Relaxed crystal structures

Sr3Sc2O5Br2 (I4/mmm), relaxed in r2SCAN+rVV10:
{"group": "I4/mmm", "cell": {"a": 4.114, "c": 24.706}, "sites": [["Sr", "2a", 0, 0, 0], ["Sr", "4e", 0, 0, 0.1505], ["Sc", "4e", 0, 0, 0.4206], ["O", "2b", 0, 0, 0.5], ["O", "8g", 0, 0.5, 0.0894], ["Br", "4e", 0, 0, 0.2973]]}

BaSrBe2O(BO3)2 (P312), relaxed in r2SCAN+rVV10:
{"group": "P312", "cell": {"a": 4.746, "c": 7.725}, "sites": [["Sr", "1a", 0, 0, 0], ["Ba", "1b", 0, 0, 0.5], ["O", "1d", "1/3", "2/3", 0.5], ["Be", "2h", "1/3", "2/3", 0.293], ["B", "2i", "2/3", "1/3", 0.2217], ["O", "6l", 0.4037, 0.3811, 0.2196]]}

SrB2O4 (C2), relaxed in r2SCAN+rVV10:
{"group": "C2", "cell": {"a": 6.454, "b": 4.317, "c": 6.285, "beta": 105.8}, "sites": [["Sr", "2a", 0, 0, 0], ["B", "4c", 0.2325, 0.5813, 0.3885], ["O", "4c", 0.1994, 0.4831, 0.182], ["O", "4c", 0.2264, 0.9033, 0.4203]]}

SrB2O4 (Aea2), relaxed in r2SCAN+rVV10:
{"group": "Aea2", "cell": {"a": 12.046, "b": 6.49, "c": 4.323}, "sites": [["Sr", "4a", 0, 0, 0], ["B", "8b", 0.1943, 0.1238, 0.5775], ["O", "8b", 0.0911, 0.1532, 0.4806], ["O", "8b", 0.2106, 0.1047, 0.8985]]}
